Relaxed structures: P213 RuSi(110) on C2/c SrAl4O7(001)

2 cells of RuSi(110) on 1 of SrAl4O7(001), with [1-11] along [1-10]; the film is strained by −2.2% and −4.2% in the plane and +3.0% along its normal. The learned potential PET-MAD placed the film on the substrate, for up to three pairs of terminations. DFT then relaxed up to 6 Å on each side of the interface, with the rest of the substrate held and the rest of the film rigid, and the same atoms of each slab alone.

The interface (28 Al, 49 O, 56 Ru, 56 Si and 7 Sr atoms), relaxed in r2SCAN+rVV10:
196
Lattice="7.9122 0 0 2.7804 7.4076 0 0 0 56" pbc="T T F"
O 5.513 3.321 7.014
O 0.532 1.314 7.172
O 4.461 6.036 7.529
O 9.415 6.733 7.607
Sr 5.153 1.319 7.783
Al 3.204 7.108 7.815
Al 1.596 2.304 7.969
Al 5.341 4.657 8.03
O 1.522 3.929 8.378
Al 8.683 5.45 8.43
O 6.952 5.383 8.663
O 2.767 1.572 9.015
O 4.817 4.062 9.668
O 3.344 7.302 9.71
O 6.145 1.507 10.115
Al 2.119 0.539 10.301
O 8.833 5.983 10.267
Al 7.032 5.622 10.43
Al 6.975 0.094 10.614
Sr 2.61 3.799 10.62
Al 5.638 3.017 10.782
O 6.074 6.898 11.02
O 6.924 4.131 11.388
O 1.726 1.633 11.635
O 4.561 2.734 12.139
O 7.341 0.217 12.402
O 2.946 4.882 12.787
Al 0.644 1.4 12.98
Al 7.205 4.337 13.141
Sr 3.811 0.555 13.219
O 8.051 5.855 13.219
Al 9.769 6.114 13.296
Al 4.132 3.816 13.457
O 7.976 2.885 13.65
O 5.666 4.538 14.035
O 1.507 0.618 14.298
O 3.533 2.873 14.798
O 10.066 6.361 15.061
O 4.976 0.606 15.446
Al 3.688 7.082 15.639
Al 5.962 4.785 15.8
Sr 1.229 2.936 15.877
O 7.681 5.043 15.877
Al 8.527 6.562 15.955
Al 4.395 2.091 16.115
O 4.874 6.017 16.309
O 5.61 3.274 16.694
O 0.478 0.757 16.957
O 3.302 1.861 17.457
O 8.862 6.752 17.72
O 1.686 4.009 18.105
Al 7.297 0.527 18.298
Al 5.945 3.464 18.459
O 6.791 4.983 18.536
Sr 5.331 7.09 18.536
Al 8.51 5.241 18.614
Al 2.872 2.943 18.774
O 6.716 2.012 18.968
O 4.406 3.665 19.353
O 3.024 7.178 19.636
O 2.279 2.006 20.121
O 8.816 5.514 20.383
O 6.457 7.122 20.827
Al 2.438 6.226 20.979
Al 4.726 3.926 21.089
O 6.433 4.164 21.13
Sr 7.847 2.087 21.237
Al 7.278 5.667 21.299
Al 3.166 1.252 21.432
O 3.671 5.181 21.602
O 4.389 2.428 22.004
O 9.978 7.271 22.359
O 2.078 1.107 22.804
O 7.625 5.839 23.038
O 8.244 3.164 23.474
Sr 4.352 6.269 23.692
Al 8.895 6.891 23.688
Al 4.669 2.71 23.77
O 5.621 4.126 23.879
Al 1.663 2.248 24.06
O 5.388 1.101 24.154
Al 7.306 4.449 24.228
O 3.047 3.403 24.318
O 9.925 5.734 24.679
Si 2.583 4.515 25.725
Si 4.958 0.752 25.843
Ru 3.033 2.09 26.341
Ru 8.282 5.918 26.272
Si 8.533 2.085 26.433
Si 6.009 5.872 26.495
Ru 6.886 3.635 27.123
Ru 4.335 7.356 27.205
Ru 4.22 4.549 27.297
Ru 6.771 0.832 27.362
Si 5.019 2.422 27.956
Ru 1.596 3.943 27.984
Si 2.429 6.144 27.996
Ru 4.159 0.217 28.133
Si 7.662 5.277 28.633
Si 2.324 1.605 28.66
Si 7.576 2.497 29.116
Si 5.017 6.192 29.147
Si 5.904 0.307 29.734
Si 3.32 4.012 29.661
Ru 5.66 3.983 29.746
Ru 0.329 0.282 29.775
Ru 9.554 5.433 30.536
Ru 4.199 1.73 30.561
Ru 1.559 2.646 30.63
Ru 6.911 6.33 30.656
Si 2.33 0.551 31.455
Ru 6.835 2.065 31.463
Si 7.676 4.254 31.455
Ru 4.269 5.769 31.463
Si 4.986 3.438 32.038
Si 10.333 7.142 32.038
Si 4.927 0.657 32.56
Si 2.361 4.361 32.56
Ru 2.988 2.143 33.13
Si 8.552 2.13 33.136
Si 5.986 5.833 33.136
Ru 8.334 5.847 33.13
Ru 6.876 3.581 33.959
Ru 4.31 7.285 33.959
Ru 6.798 0.784 34.062
Ru 4.233 4.488 34.062
Ru 4.161 0.213 34.886
Si 5.003 2.403 34.878
Ru 1.596 3.917 34.886
Si 2.437 6.106 34.878
Si 2.313 1.586 35.461
Si 7.66 5.29 35.461
Si 7.6 2.509 35.983
Si 5.035 6.213 35.983
Ru 0.314 0.291 36.553
Si 5.878 0.278 36.559
Si 3.312 3.981 36.559
Ru 5.661 3.995 36.553
Ru 4.202 1.729 37.382
Ru 9.549 5.433 37.382
Ru 1.559 2.636 37.485
Ru 6.906 6.34 37.485
Si 2.33 0.551 38.301
Ru 6.835 2.065 38.309
Si 7.676 4.254 38.301
Ru 4.269 5.769 38.309
Si 4.986 3.438 38.884
Si 10.333 7.142 38.884
Si 4.927 0.657 39.406
Si 2.361 4.361 39.406
Ru 2.988 2.143 39.976
Si 8.552 2.13 39.982
Si 5.986 5.833 39.982
Ru 8.334 5.847 39.976
Ru 6.876 3.581 40.805
Ru 4.31 7.285 40.805
Ru 6.798 0.784 40.908
Ru 4.233 4.488 40.908
Ru 4.161 0.213 41.732
Si 5.003 2.403 41.724
Ru 1.596 3.917 41.732
Si 2.437 6.106 41.724
Si 2.313 1.586 42.307
Si 7.66 5.29 42.307
Si 7.6 2.509 42.829
Si 5.035 6.213 42.829
Ru 0.314 0.291 43.399
Si 5.878 0.278 43.405
Si 3.312 3.981 43.405
Ru 5.661 3.995 43.399
Ru 4.188 1.741 44.197
Ru 9.534 5.444 44.197
Ru 1.544 2.642 44.321
Ru 6.89 6.345 44.321
Si 2.285 0.536 45.139
Ru 6.833 2.036 45.135
Si 7.631 4.24 45.139
Ru 4.268 5.74 45.135
Si 5.007 3.451 45.742
Si 10.353 7.155 45.742
Si 4.883 0.645 46.199
Si 2.318 4.349 46.199
Ru 2.993 2.158 46.728
Ru 8.339 5.861 46.728
Si 8.512 2.13 46.96
Si 5.946 5.834 46.96
Ru 6.81 3.633 47.577
Ru 4.244 7.337 47.577
Ru 6.684 0.794 47.725
Ru 4.118 4.498 47.725
Si 4.945 2.372 48.418
Si 2.379 6.076 48.418
Ru 4.124 0.146 48.487
Ru 1.558 3.85 48.487
Si 2.351 1.64 49.014
Si 7.697 5.344 49.014

The strained slab of P213 RuSi(110) alone (56 Ru and 56 Si atoms), relaxed in r2SCAN+rVV10:
112
Lattice="7.9122 0 0 2.7804 7.4076 0 0 0 38.4" pbc="T T F"
Si 4.872 0.769 7.603
Si 2.306 4.473 7.602
Si 8.586 2.304 8.123
Si 6.02 6.008 8.123
Ru 3.019 2.24 8.158
Ru 8.365 5.944 8.158
Ru 1.54 0.082 8.924
Ru 6.887 3.786 8.924
Ru 6.79 0.983 9.043
Ru 4.225 4.686 9.043
Si 4.995 2.534 9.665
Si 2.429 6.237 9.665
Ru 4.165 0.323 9.915
Ru 1.599 4.027 9.915
Si 2.341 1.716 10.425
Si 7.687 5.42 10.425
Si 7.6 2.59 10.861
Si 5.034 6.294 10.861
Ru 0.322 0.372 11.485
Si 5.904 0.421 11.498
Si 3.338 4.125 11.498
Ru 5.668 4.076 11.485
Ru 4.197 1.839 12.335
Ru 9.543 5.543 12.335
Ru 1.554 2.733 12.437
Ru 6.9 6.437 12.437
Si 2.326 0.648 13.224
Ru 6.832 2.163 13.231
Si 7.673 4.352 13.224
Ru 4.266 5.866 13.231
Si 4.983 3.535 13.807
Si 10.329 7.239 13.807
Si 4.924 0.754 14.328
Si 2.358 4.458 14.328
Ru 2.984 2.24 14.899
Si 8.548 2.227 14.904
Si 5.983 5.931 14.904
Ru 8.331 5.944 14.899
Ru 6.872 3.679 15.728
Ru 4.307 7.382 15.728
Ru 6.795 0.882 15.831
Ru 4.229 4.586 15.831
Si 5 2.5 16.647
Si 2.434 6.204 16.647
Ru 4.158 0.311 16.654
Ru 1.593 4.014 16.654
Si 2.31 1.683 17.23
Si 7.656 5.387 17.23
Si 7.597 2.606 17.751
Si 5.032 6.31 17.751
Ru 0.311 0.388 18.322
Si 5.875 0.375 18.327
Si 3.309 4.079 18.327
Ru 5.658 4.092 18.322
Ru 4.199 1.827 19.151
Ru 9.546 5.53 19.151
Ru 1.556 2.734 19.254
Ru 6.903 6.438 19.254
Si 2.326 0.648 20.07
Ru 6.832 2.163 20.077
Si 7.673 4.352 20.07
Ru 4.266 5.866 20.077
Si 4.983 3.535 20.653
Si 10.329 7.239 20.653
Si 4.924 0.754 21.174
Si 2.358 4.458 21.174
Ru 2.984 2.24 21.744
Ru 8.331 5.944 21.744
Si 8.548 2.227 21.75
Si 5.983 5.931 21.75
Ru 6.872 3.679 22.574
Ru 4.307 7.382 22.574
Ru 6.795 0.882 22.677
Ru 4.229 4.586 22.677
Ru 4.158 0.311 23.5
Si 5 2.5 23.493
Ru 1.593 4.014 23.5
Si 2.434 6.204 23.493
Si 2.31 1.683 24.076
Si 7.656 5.387 24.076
Si 7.597 2.606 24.597
Si 5.032 6.31 24.597
Ru 0.311 0.388 25.168
Si 5.875 0.375 25.173
Si 3.309 4.079 25.173
Ru 5.658 4.092 25.168
Ru 4.185 1.838 25.966
Ru 9.531 5.542 25.966
Ru 1.541 2.739 26.089
Ru 6.887 6.443 26.089
Si 2.282 0.633 26.908
Ru 6.83 2.134 26.904
Si 7.628 4.337 26.908
Ru 4.264 5.837 26.904
Si 5.004 3.549 27.511
Si 10.35 7.253 27.511
Si 4.88 0.742 27.968
Si 2.314 4.446 27.968
Ru 2.989 2.255 28.497
Ru 8.336 5.959 28.497
Si 8.509 2.227 28.729
Si 5.943 5.931 28.729
Ru 1.461 0.027 29.345
Ru 6.807 3.731 29.345
Ru 6.681 0.892 29.494
Ru 4.115 4.595 29.494
Si 4.942 2.469 30.187
Si 2.376 6.173 30.187
Ru 4.12 0.243 30.256
Ru 1.555 3.947 30.256
Si 2.348 1.737 30.782
Si 7.694 5.441 30.782
